Relaxed point defects in CaSn2O3 (Pcca)

Each is one defect in a periodic cell, named by the atoms that it adds and removes. Nearby atoms may have rearranged, and its site needn't be the most stable one. Unless it was free, the lattice is the bulk crystal's, which may come from another functional.

One Ca vacancy (Ca7O24Sn16, charge -2), relaxed in r2SCAN+rVV10:
47
Lattice="5.5055 -9.4609 0 5.5055 9.4609 0 5.5055 0 9.7995" pbc="T T T"
O 3.164 1.685 0.414
O 5.097 7.774 0.41
O 5.147 -1.47 0.52
O 8.62 1.471 0.52
Sn 8.929 -2.73 0.89
Sn 4.836 2.732 0.889
Sn 4.792 -6.772 0.955
Sn 3.467 -2.684 0.955
Ca 6.883 0.002 1.12
O 8.258 -1.372 2.411
O 5.51 1.378 2.411
O 2.832 -1.5 2.515
O 10.934 1.505 2.516
Ca 4.05 0.017 3.665
Ca 9.714 -0.009 3.667
Sn 7.459 -2.615 3.918
Sn 6.31 2.622 3.918
Sn 6.304 -6.79 3.975
Sn 7.461 6.795 3.973
O 5.811 -1.435 4.414
O 7.955 1.441 4.418
O 7.942 -7.979 4.512
O 11.329 -1.476 4.511
O 8.565 -1.443 5.31
O 5.2 1.453 5.309
O 10.705 1.462 5.377
O 8.566 8.009 5.372
Sn 9.045 2.613 5.848
Sn 10.223 6.853 5.841
Sn 9.087 -6.856 5.907
Sn 10.183 -2.599 5.906
Ca 6.882 0.004 6.032
Ca 12.388 0.004 6.102
O 5.515 -1.35 7.335
O 8.248 1.353 7.34
O 10.926 -1.284 7.392
O 13.853 1.288 7.393
Ca 9.501 0.02 8.804
Ca 15.276 -0.019 8.804
Sn 7.488 2.712 8.831
Sn 11.783 6.75 8.824
Sn 11.701 -2.605 8.857
Sn 13.078 2.607 8.858
O 11.274 -7.802 9.199
O 7.997 -1.658 9.196
O 13.384 -1.46 9.311
O 11.392 1.464 9.309

One Ca vacancy (Ca7O24Sn16, charge -1, atomic moments summing to 0.8 μB), relaxed in r2SCAN+rVV10:
47
Lattice="5.5055 -9.4609 0 5.5055 9.4609 0 5.5055 0 9.7995" pbc="T T T"
O 3.153 1.704 0.395
O 5.108 7.757 0.393
O 5.168 -1.475 0.52
O 8.599 1.476 0.521
Sn 4.724 -6.792 0.948
Sn 3.536 -2.665 0.947
Sn 8.934 -2.737 0.898
Sn 4.831 2.741 0.899
Ca 6.883 0.002 1.144
O 8.274 -1.373 2.411
O 5.493 1.378 2.412
O 2.872 -1.576 2.513
O 10.895 1.58 2.514
Ca 4.048 0.012 3.675
Ca 9.717 -0.007 3.677
Sn 7.471 -2.617 3.921
Sn 6.298 2.622 3.921
Sn 6.305 -6.753 4.002
Sn 7.46 6.761 4.001
O 5.813 -1.44 4.408
O 7.952 1.444 4.411
O 7.931 -7.966 4.504
O 11.339 -1.489 4.506
O 8.576 -1.435 5.31
O 5.19 1.443 5.309
O 10.701 1.48 5.375
O 8.571 7.99 5.373
Sn 9.028 2.622 5.844
Sn 10.243 6.844 5.84
Sn 9.089 -6.853 5.907
Sn 10.181 -2.603 5.908
Ca 6.882 0.003 6.011
Ca 12.389 0.004 6.085
O 5.554 -1.372 7.35
O 10.933 -1.277 7.39
O 13.845 1.282 7.391
O 8.21 1.376 7.353
Sn 11.728 -2.597 8.829
Ca 9.514 0.044 8.779
Ca 15.262 -0.041 8.78
Sn 13.049 2.599 8.83
Sn 7.471 2.734 8.84
Sn 11.802 6.731 8.835
O 11.229 -7.753 9.223
O 8.044 -1.706 9.219
O 13.393 -1.457 9.314
O 11.383 1.463 9.314

One Sn vacancy (Ca8O24Sn15, charge -2), loosely relaxed in r2SCAN+rVV10:
47
Lattice="5.5055 -9.4609 0 5.5055 9.4609 0 5.5055 0 9.7995" pbc="T T T"
O 5.213 -1.365 0.42
O 3.097 1.541 0.42
O 8.52 1.582 0.401
O 5.253 8.052 0.42
Sn 3.542 -2.533 0.815
Sn 9.124 -2.564 0.977
Sn 4.739 2.675 0.953
Ca 6.922 0.073 1.126
Ca 1.381 0.132 1.213
Sn 10.167 2.627 1.222
O 2.765 -1.366 2.389
O 10.736 1.097 2.359
O 5.54 1.383 2.441
O 8.269 -1.336 2.485
Ca 4.152 -0.016 3.728
Sn 7.488 -2.684 3.919
Ca 9.696 -0.017 3.91
Sn 7.518 6.755 3.857
Sn 6.324 2.659 3.971
O 7.988 -8.202 4.398
O 11.347 -1.622 4.427
O 5.857 -1.502 4.435
O 7.962 1.472 4.454
O 5.208 1.498 5.331
O 8.602 7.877 5.295
O 8.561 -1.621 5.41
Sn 8.867 -6.888 5.622
Sn 10.271 -2.748 5.881
Ca 12.408 0 5.939
Sn 9.175 2.536 5.91
Sn 10.266 6.804 5.861
Ca 6.883 0.031 6.008
O 10.371 0.935 5.985
O 5.467 -1.279 7.32
O 13.743 1.368 7.317
O 11.101 -1.492 7.356
O 8.03 1.477 7.385
Ca 9.707 0.131 8.39
Ca 15.174 0.139 8.679
Sn 12.984 2.704 8.752
Sn 11.84 6.926 8.794
Sn 11.856 -2.627 8.923
Sn 7.419 2.755 8.898
O 7.972 -1.328 9.231
O 11.329 1.543 9.314
O 11.295 -7.837 9.433
O 13.508 -1.416 9.368

One Sn vacancy (Ca8O24Sn15, charge -1, atomic moments summing to 0.8 μB), loosely relaxed in r2SCAN+rVV10:
47
Lattice="5.5055 -9.4609 0 5.5055 9.4609 0 5.5055 0 9.7995" pbc="T T T"
O 5.219 -1.363 0.42
O 3.092 1.567 0.415
O 8.507 1.594 0.384
O 5.262 8.044 0.427
Sn 3.553 -2.516 0.824
Sn 9.129 -2.579 0.986
Sn 4.74 2.692 0.954
Ca 6.921 0.067 1.134
Sn 4.648 -6.836 1.183
Ca 1.383 0.145 1.213
O 2.761 -1.358 2.39
O 10.738 1.143 2.365
O 5.539 1.392 2.442
O 8.272 -1.339 2.485
Ca 4.17 -0.032 3.715
Sn 7.478 -2.685 3.914
Ca 9.682 -0.008 3.902
Sn 7.504 6.754 3.85
Sn 6.333 2.666 3.961
O 8.003 -8.175 4.411
O 11.33 -1.63 4.424
O 5.855 -1.497 4.446
O 7.954 1.479 4.456
O 5.211 1.502 5.345
O 8.597 7.88 5.28
O 8.559 -1.622 5.408
Sn 8.913 -6.944 5.676
Sn 10.251 -2.751 5.877
Ca 12.384 -0.026 5.937
Sn 9.182 2.544 5.907
Sn 10.26 6.802 5.867
Ca 6.9 0.025 6.023
O 10.364 0.93 5.989
O 11.091 -1.506 7.349
O 5.483 -1.294 7.332
O 13.755 1.341 7.308
O 8.024 1.505 7.39
Ca 9.706 0.144 8.374
Ca 15.177 0.1 8.688
Sn 12.979 2.688 8.725
Sn 11.859 6.924 8.808
Sn 11.852 -2.634 8.917
Sn 7.404 2.767 8.902
O 7.984 -1.324 9.237
O 11.334 1.559 9.302
O 11.279 -7.836 9.425
O 13.504 -1.433 9.372

One interstitial O atom (Ca8O25Sn16, charge -2), loosely relaxed in r2SCAN+rVV10:
49
Lattice="5.5055 -9.4609 0 5.5055 9.4609 0 5.5055 0 9.7995" pbc="T T T"
O 8.766 1.336 0.41
O 3.044 1.46 0.361
O 5.213 8.028 0.416
O 5.238 -1.367 0.48
Sn 4.782 -6.847 0.923
Sn 9.023 -2.542 0.881
Sn 3.635 -2.592 1.028
Sn 4.738 2.759 1.017
Ca 1.425 0.023 1.099
Ca 6.886 0.234 1.199
O 7.003 3.049 1.565
O 8.237 -1.288 2.408
O 11.097 1.357 2.445
O 2.763 -1.323 2.496
O 5.275 1.349 2.53
Sn 6.453 2.848 3.546
Ca 9.667 0.028 3.705
Sn 7.495 -2.626 3.874
Ca 4.105 0.043 3.912
Sn 6.322 -6.792 3.954
Sn 7.491 6.829 3.969
O 7.933 1.485 4.288
O 5.821 -1.524 4.422
O 11.347 -1.459 4.45
O 7.903 -7.973 4.501
O 8.595 -1.46 5.287
O 10.656 1.497 5.316
O 8.569 7.94 5.445
O 5.016 1.18 5.717
Sn 8.974 2.657 5.746
Sn 10.229 -2.616 5.857
Sn 10.266 6.783 5.867
Sn 9.103 -6.872 5.995
Ca 6.88 0.03 5.967
Ca 12.378 0.072 6.092
O 5.621 -1.441 7.344
O 10.981 -1.31 7.348
O 8.291 1.352 7.259
O 13.654 1.393 7.421
Ca 15.188 0.066 8.483
Ca 9.667 0.086 8.68
Sn 7.522 2.651 8.782
Sn 11.799 -2.556 8.861
Sn 11.847 6.785 8.89
Sn 13.036 2.791 9.153
O 11.391 -7.988 9.281
O 13.451 -1.376 9.275
O 11.308 1.601 9.347
O 8.007 -1.515 9.373

One interstitial Ca atom (Ca9O24Sn16, charge +1, atomic moments summing to 0.4 μB), loosely relaxed in r2SCAN+rVV10:
49
Lattice="5.5055 -9.4609 0 5.5055 9.4609 0 5.5055 0 9.7995" pbc="T T T"
O 5.196 -1.485 0.403
O 3.065 1.487 0.401
O 8.565 1.39 0.462
O 5.197 8.084 0.459
Sn 3.526 -2.519 0.906
Sn 4.735 2.516 0.898
Sn 4.634 -6.823 1.025
Sn 9.14 -2.636 1.028
Ca 6.886 -0.085 1.144
Ca 1.377 0.083 1.143
Ca 6.899 4.767 1.52
O 2.805 -1.25 2.427
O 5.466 1.261 2.428
O 8.275 -1.391 2.488
O 11.003 1.394 2.486
Ca 4.134 0.002 3.823
Ca 9.642 0 3.781
Sn 6.309 2.565 3.875
Sn 7.469 6.894 3.863
Sn 6.276 -6.785 3.996
Sn 7.497 -2.671 3.998
O 11.351 -1.446 4.434
O 7.932 1.446 4.435
O 7.941 -7.955 4.477
O 5.834 -1.5 4.477
O 5.209 1.53 5.338
O 8.562 7.942 5.333
O 8.61 -1.478 5.401
O 10.674 1.482 5.4
Sn 10.27 -2.667 5.844
Sn 9.014 2.67 5.849
Sn 9.055 -6.759 5.86
Sn 10.217 6.764 5.857
Ca 6.884 -0.017 6.047
Ca 12.396 0.015 6.043
O 11.073 -1.4 7.337
O 8.207 1.398 7.337
O 5.491 -1.384 7.36
O 13.782 1.39 7.359
Ca 9.636 -0.004 8.536
Ca 15.141 0.002 8.678
Sn 11.838 -2.702 8.832
Sn 7.438 2.704 8.825
Sn 12.971 2.577 8.872
Sn 11.802 6.886 8.878
O 7.94 -1.38 9.283
O 11.333 1.378 9.282
O 11.288 -7.895 9.386
O 13.491 -1.56 9.39

One interstitial Sn atom (Ca8O24Sn17, charge +2), loosely relaxed in r2SCAN+rVV10:
49
Lattice="5.5055 -9.4609 0 5.5055 9.4609 0 5.5055 0 9.7995" pbc="T T T"
O 5.213 -1.48 0.416
O 3.052 1.479 0.414
O 8.567 1.438 0.477
O 5.205 8.025 0.476
Sn 3.582 -2.548 0.936
Sn 4.683 2.545 0.933
Sn 4.698 -6.807 1.018
Sn 9.076 -2.651 1.021
Ca 6.89 -0.069 1.172
Ca 1.375 0.07 1.173
Sn 6.877 4.755 1.159
O 2.795 -1.319 2.429
O 5.47 1.322 2.429
O 8.273 -1.385 2.487
O 11.008 1.391 2.486
Ca 4.132 0.002 3.822
Ca 9.64 0.004 3.788
Sn 6.317 2.609 3.892
Sn 7.458 6.857 3.895
Sn 6.28 -6.779 3.997
Sn 7.494 -2.676 3.997
O 11.35 -1.454 4.424
O 7.927 1.458 4.428
O 7.951 -7.95 4.484
O 5.824 -1.503 4.481
O 5.203 1.547 5.348
O 8.57 7.924 5.348
O 8.603 -1.482 5.4
O 10.678 1.49 5.402
Sn 10.265 -2.665 5.846
Sn 9.016 2.668 5.85
Sn 9.053 -6.743 5.857
Sn 10.225 6.752 5.855
Ca 6.889 -0.01 6.03
Ca 12.389 0.014 6.029
O 11.064 -1.379 7.339
O 8.215 1.381 7.339
O 5.518 -1.413 7.384
O 13.76 1.42 7.383
Ca 9.637 -0.002 8.553
Ca 15.143 0.002 8.686
Sn 11.852 -2.685 8.809
Sn 7.426 2.687 8.808
Sn 12.979 2.558 8.899
Sn 11.801 6.901 8.896
O 7.955 -1.443 9.324
O 11.319 1.442 9.321
O 11.3 -7.942 9.381
O 13.484 -1.518 9.385

One interstitial Sn atom (Ca8O24Sn17, charge +1, atomic moments summing to 0.5 μB), relaxed in r2SCAN+rVV10:
49
Lattice="5.5055 -9.4609 0 5.5055 9.4609 0 5.5055 0 9.7995" pbc="T T T"
O 5.202 -1.481 0.43
O 8.587 1.442 0.448
O 3.065 1.481 0.429
O 5.183 8.021 0.451
Sn 3.558 -2.572 0.942
Sn 4.708 2.573 0.939
Sn 4.7 -6.799 0.973
Sn 9.07 -2.657 0.975
Ca 1.359 0.041 1.133
Ca 6.906 -0.038 1.133
Sn 6.887 4.74 1.744
O 2.776 -1.314 2.438
O 5.49 1.318 2.439
O 8.272 -1.375 2.46
O 11.005 1.382 2.459
Ca 4.132 0.003 3.8
Ca 9.64 0.003 3.761
Sn 6.297 2.589 3.907
Sn 7.479 6.873 3.908
Sn 6.283 -6.788 3.956
Sn 7.49 -2.667 3.956
O 11.353 -1.464 4.426
O 7.926 1.466 4.43
O 7.94 -7.966 4.456
O 5.831 -1.49 4.454
O 8.57 7.956 5.35
O 8.603 -1.482 5.366
O 5.201 1.515 5.351
O 10.677 1.489 5.369
Sn 10.252 -2.661 5.844
Sn 9.027 2.665 5.848
Sn 9.038 -6.773 5.857
Sn 10.237 6.78 5.855
Ca 6.892 -0.018 6.041
Ca 12.386 0.023 6.041
O 5.506 -1.375 7.347
O 11.035 -1.372 7.335
O 8.242 1.373 7.336
O 13.774 1.38 7.348
Ca 9.638 0 8.597
Ca 15.144 0.001 8.661
Sn 11.828 -2.673 8.816
Sn 7.448 2.674 8.817
Sn 12.999 2.626 8.865
Sn 11.782 6.839 8.865
O 11.324 -7.958 9.345
O 7.947 -1.466 9.333
O 13.457 -1.498 9.347
O 11.329 1.468 9.329

O in place of one Ca atom (Ca7O25Sn16, charge -2), loosely relaxed in r2SCAN+rVV10:
48
Lattice="5.5055 -9.4609 0 5.5055 9.4609 0 5.5055 0 9.7995" pbc="T T T"
O 3.241 1.924 0.415
O 5.024 7.596 0.431
O 4.997 -1.337 0.495
O 8.688 1.435 0.64
Sn 8.776 -2.761 0.973
Sn 3.44 -2.654 0.982
Sn 4.912 2.879 1.028
Sn 4.836 -6.77 1.079
Ca 6.867 0.057 1.201
O 2.763 -1.421 2.46
O 8.222 -1.357 2.475
O 5.494 1.423 2.505
O 10.988 1.497 2.619
Ca 4.054 0.014 3.716
Ca 9.668 0.029 3.744
Sn 7.34 6.838 3.885
Sn 7.447 -2.605 3.999
Sn 6.347 -6.782 4.075
Sn 6.282 2.585 4.086
O 5.792 -1.439 4.456
O 11.276 -1.433 4.542
O 7.948 1.423 4.492
O 7.98 -7.977 4.606
O 8.493 7.957 5.301
O 8.546 -1.429 5.365
O 5.208 1.357 5.446
O 10.717 1.504 5.483
Sn 10.129 6.768 5.726
Sn 9.042 2.716 5.8
Sn 9.137 -6.89 6.022
Sn 10.167 -2.56 5.965
Ca 12.421 0.009 6.13
Ca 6.912 -0.08 6.327
O 5.28 -1.569 7.355
O 10.927 -1.207 7.414
O 8.253 1.605 7.357
O 13.885 1.255 7.504
O 7.688 -0.693 8.478
Ca 9.653 0.33 8.743
Sn 11.41 6.437 8.762
Sn 11.612 -2.526 8.902
Ca 15.361 -0.045 8.919
Sn 7.466 2.875 8.87
O 7.815 -2.11 8.962
Sn 13.227 2.636 8.97
O 11.3 -7.727 9.284
O 13.313 -1.43 9.405
O 11.486 1.623 9.441

O in place of one Ca atom (Ca7O25Sn16, charge -4), loosely relaxed in r2SCAN+rVV10:
48
Lattice="5.5055 -9.4609 0 5.5055 9.4609 0 5.5055 0 9.7995" pbc="T T T"
O 3.177 1.623 0.51
O 5.193 7.674 0.486
O 8.698 1.477 0.587
O 5.302 -1.435 0.651
Sn 8.963 -2.714 0.897
Sn 4.847 2.703 0.929
Sn 4.79 -6.694 1.021
Ca 6.949 0.046 1.137
Sn 3.965 -2.838 1.508
O 2.795 -1.338 2.402
O 8.288 -1.336 2.444
O 5.537 1.394 2.479
O 10.94 1.546 2.567
Ca 4.017 0.054 3.706
Ca 9.609 0.094 3.728
Sn 7.202 6.966 3.732
Sn 7.39 -2.557 3.924
Sn 6.305 -6.746 4.026
Sn 6.285 2.645 4
O 5.734 -1.399 4.352
O 11.175 -1.325 4.546
O 7.928 1.498 4.491
O 7.929 -7.939 4.585
O 8.328 7.974 5.191
O 8.462 -1.398 5.361
O 5.177 1.493 5.377
O 10.706 1.545 5.426
Sn 9.996 6.819 5.691
Sn 10.102 -2.514 5.948
Sn 9.031 2.685 5.898
Sn 9.074 -6.826 5.986
Ca 12.355 0.033 6.189
Ca 6.77 -0.05 6.283
O 4.927 -1.323 7.097
O 8.306 1.484 7.391
O 10.827 -1.222 7.466
O 13.86 1.322 7.457
O 7.04 -0.685 8.423
Sn 6.537 -2.604 8.78
Sn 11.716 -2.527 8.89
Ca 15.536 -0.053 8.871
Sn 13.144 2.627 8.942
Sn 7.592 2.751 8.921
Ca 9.117 -0.302 9.041
O 11.276 -7.584 9.229
O 13.442 -1.41 9.337
O 11.455 1.52 9.386
O 8.534 -2.643 9.543

O in place of one Ca atom (Ca7O25Sn16, charge -1, atomic moments summing to 0.8 μB), loosely relaxed in r2SCAN+rVV10:
48
Lattice="5.5055 -9.4609 0 5.5055 9.4609 0 5.5055 0 9.7995" pbc="T T T"
O 3.237 1.934 0.419
O 5.034 7.582 0.42
O 5.021 -1.324 0.472
O 8.667 1.424 0.636
Sn 4.784 -6.813 1.047
Sn 8.791 -2.773 0.989
Sn 3.503 -2.638 0.972
Sn 4.909 2.899 1.057
Ca 6.858 0.05 1.224
O 2.795 -1.457 2.449
O 8.232 -1.363 2.477
O 5.482 1.427 2.511
O 10.951 1.55 2.608
Ca 4.057 0.009 3.727
Ca 9.661 0.029 3.752
Sn 7.342 6.815 3.879
Sn 7.456 -2.602 4.011
Sn 6.351 -6.751 4.079
Sn 6.272 2.584 4.099
O 5.794 -1.444 4.463
O 11.282 -1.44 4.525
O 7.941 1.423 4.509
O 7.974 -7.961 4.592
O 8.491 7.933 5.298
O 8.556 -1.42 5.374
O 5.198 1.349 5.459
O 10.712 1.53 5.472
Sn 10.141 6.768 5.736
Sn 9.029 2.735 5.792
Sn 9.132 -6.894 6.026
Sn 10.171 -2.562 5.956
Ca 12.417 0.009 6.096
Ca 6.914 -0.076 6.326
O 5.308 -1.573 7.363
O 10.941 -1.199 7.402
O 8.222 1.656 7.386
O 13.857 1.249 7.5
O 7.726 -0.701 8.508
Ca 9.684 0.357 8.717
Sn 11.455 6.448 8.768
Sn 11.63 -2.513 8.869
Ca 15.307 -0.09 8.888
Sn 7.425 2.839 8.924
O 7.865 -2.116 8.958
Sn 13.206 2.63 8.95
O 11.249 -7.747 9.275
O 13.32 -1.446 9.413
O 11.477 1.646 9.462

O in place of one Ca atom (Ca7O25Sn16, charge -3, atomic moments summing to 0.7 μB), loosely relaxed in r2SCAN+rVV10:
48
Lattice="5.5055 -9.4609 0 5.5055 9.4609 0 5.5055 0 9.7995" pbc="T T T"
O 8.601 1.498 0.52
O 3.123 1.661 0.519
O 5.178 7.785 0.491
O 5.243 -1.438 0.606
Sn 8.968 -2.688 0.906
Sn 4.696 -6.675 0.985
Sn 4.81 2.701 0.951
Ca 6.908 0.036 1.155
Sn 3.95 -2.861 1.478
O 8.279 -1.338 2.446
O 2.795 -1.428 2.462
O 5.501 1.375 2.486
O 10.881 1.563 2.515
Ca 4.025 0.017 3.723
Ca 9.641 0.079 3.726
Sn 7.421 -2.564 3.95
Sn 7.285 6.885 3.858
Sn 6.32 -6.759 3.957
Sn 6.263 2.609 4.019
O 5.764 -1.413 4.433
O 11.227 -1.372 4.539
O 7.92 1.468 4.492
O 7.932 -7.968 4.55
O 8.43 7.954 5.305
O 8.503 -1.402 5.37
O 5.165 1.435 5.41
O 10.716 1.559 5.385
Sn 10.086 6.75 5.717
Sn 9.046 2.721 5.837
Sn 10.13 -2.543 5.949
Sn 9.062 -6.847 5.963
Ca 12.343 0.029 6.137
Ca 6.853 -0.008 6.27
O 5.133 -1.58 7.291
O 10.862 -1.232 7.445
O 13.828 1.287 7.432
O 8.35 1.562 7.371
O 7.164 -0.518 8.451
Ca 15.395 0.028 8.819
Sn 11.723 -2.537 8.875
Sn 6.536 -2.33 8.872
Sn 13.011 2.603 8.873
Sn 7.53 2.77 8.912
Ca 9.287 -0.121 8.96
O 11.197 -7.568 9.194
O 13.434 -1.404 9.351
O 11.356 1.453 9.373
O 8.453 -2.728 9.508

O in place of one Sn atom (Ca8O25Sn15, charge -2), loosely relaxed in r2SCAN+rVV10:
48
Lattice="5.5055 -9.4609 0 5.5055 9.4609 0 5.5055 0 9.7995" pbc="T T T"
O 8.455 1.781 0.277
O 5.294 8.081 0.446
O 5.255 -1.306 0.459
O 3.099 1.583 0.479
Sn 3.577 -2.48 0.815
Sn 9.158 -2.517 1.024
Sn 4.756 2.698 1.006
Ca 6.985 0.15 1.146
Sn 4.57 -6.704 1.152
Ca 1.376 0.187 1.265
O 10.159 0.894 2.045
O 2.778 -1.344 2.394
O 8.256 -1.338 2.542
O 5.593 1.409 2.477
O 11.331 1.231 2.982
Ca 4.207 -0.021 3.732
Sn 7.546 6.756 3.858
Sn 7.503 -2.691 3.972
Ca 9.704 -0.043 4.018
Sn 6.369 2.669 4.024
O 8.076 -8.183 4.398
O 11.352 -1.673 4.462
O 5.884 -1.504 4.498
O 8.005 1.485 4.519
O 8.615 7.891 5.292
O 5.251 1.498 5.365
O 8.59 -1.633 5.471
Sn 8.922 -6.864 5.628
Ca 12.426 0.019 5.888
Sn 10.266 6.837 5.923
Sn 10.301 -2.766 5.952
Sn 9.207 2.552 5.969
Ca 6.91 0.041 6.058
O 10.373 0.929 6.108
O 13.736 1.373 7.287
O 11.156 -1.48 7.386
O 5.465 -1.224 7.368
O 8.019 1.523 7.443
Ca 9.733 0.153 8.387
Sn 12.855 2.757 8.604
Ca 15.187 0.216 8.713
Sn 11.863 6.966 8.821
Sn 11.913 -2.567 8.977
Sn 7.472 2.822 8.957
O 7.998 -1.28 9.244
O 11.3 1.569 9.336
O 13.557 -1.337 9.421
O 11.296 -7.705 9.508

O in place of one Sn atom (Ca8O25Sn15, charge -4), loosely relaxed in r2SCAN+rVV10:
48
Lattice="5.5055 -9.4609 0 5.5055 9.4609 0 5.5055 0 9.7995" pbc="T T T"
O 3.164 1.5 0.353
O 5.31 7.806 0.408
O 5.261 -1.418 0.456
O 8.608 1.56 0.575
Sn 3.596 -2.593 0.814
Ca 1.483 -0.01 0.907
Sn 4.74 2.658 0.953
Sn 9.127 -2.621 1.103
Ca 6.944 0.067 1.209
Sn 10.273 2.671 1.645
O 10.944 0.837 2.112
O 2.818 -1.355 2.341
O 5.51 1.373 2.457
O 8.353 -1.277 2.559
O 9.575 2.84 3.521
Ca 4.144 0.035 3.764
Sn 7.445 6.825 3.799
Ca 9.741 0.261 3.867
Sn 6.367 2.614 4.028
Sn 7.566 -2.526 4.07
O 11.332 -1.497 4.44
O 8.037 -8.093 4.469
O 5.875 -1.407 4.475
O 7.776 1.285 4.611
O 8.583 7.875 5.245
O 5.158 1.538 5.415
O 8.601 -1.473 5.57
Sn 9.242 2.727 5.644
Sn 10.257 6.763 5.747
Sn 8.905 -6.83 5.76
Sn 10.304 -2.62 5.907
Ca 12.441 0.084 5.933
O 10.511 1.138 5.92
Ca 6.8 0.152 6.343
O 5.36 -1.467 7.332
O 8.264 1.565 7.327
O 11.213 -1.401 7.376
O 13.79 1.357 7.418
Ca 9.816 0.266 8.256
Sn 11.846 6.745 8.717
Ca 15.176 0.056 8.797
O 6.071 1.072 8.837
Sn 7.345 2.637 8.794
Sn 11.891 -2.625 8.921
Sn 13.144 2.687 8.925
O 8.038 -1.531 9.115
O 11.427 1.551 9.376
O 13.525 -1.473 9.49

O in place of one Sn atom (Ca8O25Sn15, charge -1, atomic moments summing to 0.8 μB), loosely relaxed in r2SCAN+rVV10:
48
Lattice="5.5055 -9.4609 0 5.5055 9.4609 0 5.5055 0 9.7995" pbc="T T T"
O 8.451 1.831 0.272
O 5.305 8.033 0.44
O 5.248 -1.287 0.457
O 3.113 1.586 0.472
Sn 3.576 -2.471 0.824
Sn 9.148 -2.54 1.027
Sn 4.752 2.717 1.003
Ca 6.989 0.152 1.149
Sn 4.595 -6.692 1.163
Ca 1.377 0.179 1.231
O 10.173 0.883 2.024
O 2.767 -1.331 2.399
O 8.246 -1.346 2.541
O 5.596 1.424 2.48
O 11.338 1.204 2.967
Ca 4.206 -0.017 3.707
Sn 7.534 6.753 3.85
Sn 7.473 -2.688 3.966
Ca 9.691 -0.048 4
Sn 6.395 2.696 3.997
O 8.08 -8.119 4.432
O 11.331 -1.697 4.475
O 5.867 -1.479 4.503
O 8 1.498 4.514
O 8.604 7.919 5.27
O 5.263 1.54 5.386
O 8.575 -1.639 5.47
Sn 8.975 -6.95 5.73
Sn 10.265 -2.776 5.948
Ca 12.394 -0.015 5.899
Sn 10.247 6.856 5.924
Sn 9.224 2.556 5.963
Ca 6.928 0.044 6.072
O 10.369 0.916 6.102
O 13.762 1.328 7.305
O 11.129 -1.51 7.378
O 5.471 -1.221 7.374
O 8.029 1.542 7.436
Ca 9.726 0.159 8.391
Sn 12.865 2.743 8.584
Ca 15.211 0.187 8.764
Sn 11.879 6.952 8.802
Sn 11.9 -2.574 8.989
Sn 7.477 2.834 8.953
O 7.995 -1.288 9.233
O 11.313 1.602 9.312
O 13.549 -1.344 9.427
O 11.297 -7.693 9.497

O in place of one Sn atom (Ca8O25Sn15, charge -3, atomic moments summing to 0.7 μB), loosely relaxed in r2SCAN+rVV10:
48
Lattice="5.5055 -9.4609 0 5.5055 9.4609 0 5.5055 0 9.7995" pbc="T T T"
O 3.146 1.551 0.33
O 5.24 -1.347 0.447
O 5.288 7.904 0.459
O 8.595 1.637 0.598
Sn 3.58 -2.543 0.797
Sn 9.115 -2.636 1.031
Ca 1.434 0.088 1.015
Sn 4.746 2.674 0.956
Ca 6.959 0.08 1.202
Sn 10.185 2.768 1.71
O 2.785 -1.353 2.349
O 10.847 0.96 2.251
O 8.3 -1.382 2.537
O 5.506 1.36 2.453
O 9.571 3.336 3.598
Ca 4.181 -0.043 3.764
Sn 7.484 6.744 3.787
Ca 9.738 -0.047 3.87
Sn 6.35 2.585 4
Sn 7.534 -2.653 4.055
O 8.084 -8.169 4.471
O 11.351 -1.622 4.461
O 5.876 -1.513 4.517
O 7.877 1.281 4.483
O 8.594 7.813 5.249
O 5.223 1.475 5.402
O 8.606 -1.562 5.52
Sn 9.269 2.574 5.503
Sn 8.941 -6.879 5.739
O 10.532 1.06 5.787
Sn 10.243 6.724 5.839
Ca 12.477 0.015 5.933
Sn 10.305 -2.7 5.958
Ca 6.84 0.117 6.31
O 8.306 1.681 7.237
O 5.373 -1.428 7.353
O 11.166 -1.394 7.382
O 13.789 1.355 7.417
Ca 9.783 0.257 8.329
Ca 15.193 0.103 8.799
O 6.129 1.087 8.829
Sn 7.347 2.685 8.78
Sn 11.852 6.827 8.786
Sn 11.876 -2.589 8.938
Sn 13.12 2.715 8.893
O 8.021 -1.404 9.146
O 11.418 1.563 9.366
O 13.523 -1.424 9.462

Ca in place of one O atom (Ca9O23Sn16, charge +2), loosely relaxed in r2SCAN+rVV10:
48
Lattice="5.5055 -9.4609 0 5.5055 9.4609 0 5.5055 0 9.7995" pbc="T T T"
O 5.224 -1.444 0.434
O 8.478 1.513 0.427
O 3.111 1.327 0.474
O 5.198 8.056 0.489
Sn 9.088 -2.657 0.863
Sn 4.641 -6.767 0.999
Sn 3.625 -2.686 1.017
Sn 4.712 2.552 1.013
Ca 6.964 -0.086 1.198
Ca 1.382 -0.012 1.262
O 8.29 -1.516 2.419
O 5.562 1.29 2.412
O 2.775 -1.424 2.48
O 10.944 1.354 2.455
Ca 9.671 -0.112 3.754
Ca 4.136 -0.049 3.758
Sn 7.501 -2.798 3.948
Sn 6.308 2.646 3.919
Sn 6.262 -6.859 3.958
Sn 7.508 6.727 3.961
O 7.924 -8.038 4.399
O 11.366 -1.559 4.435
O 7.967 1.458 4.426
O 5.82 -1.63 4.457
O 8.585 -1.57 5.323
O 5.193 1.457 5.295
O 10.684 1.359 5.358
O 8.611 7.936 5.377
Sn 9.031 -6.823 5.797
Sn 10.25 -2.731 5.848
Ca 6.881 -0.056 5.948
Sn 9.053 2.484 5.872
Sn 10.231 6.834 5.938
Ca 12.411 -0.056 6.027
O 11.011 -1.399 7.34
O 13.744 1.373 7.321
O 5.545 -1.293 7.37
O 8.192 1.238 7.357
Ca 10.149 4.36 8.281
Ca 9.573 -0.127 8.631
Ca 15.148 0.078 8.649
Sn 11.822 -2.65 8.828
Sn 12.892 2.632 8.795
Sn 7.52 2.528 8.889
Sn 11.809 6.935 8.887
O 13.473 -1.448 9.315
O 11.328 -7.915 9.404
O 7.963 -1.524 9.403
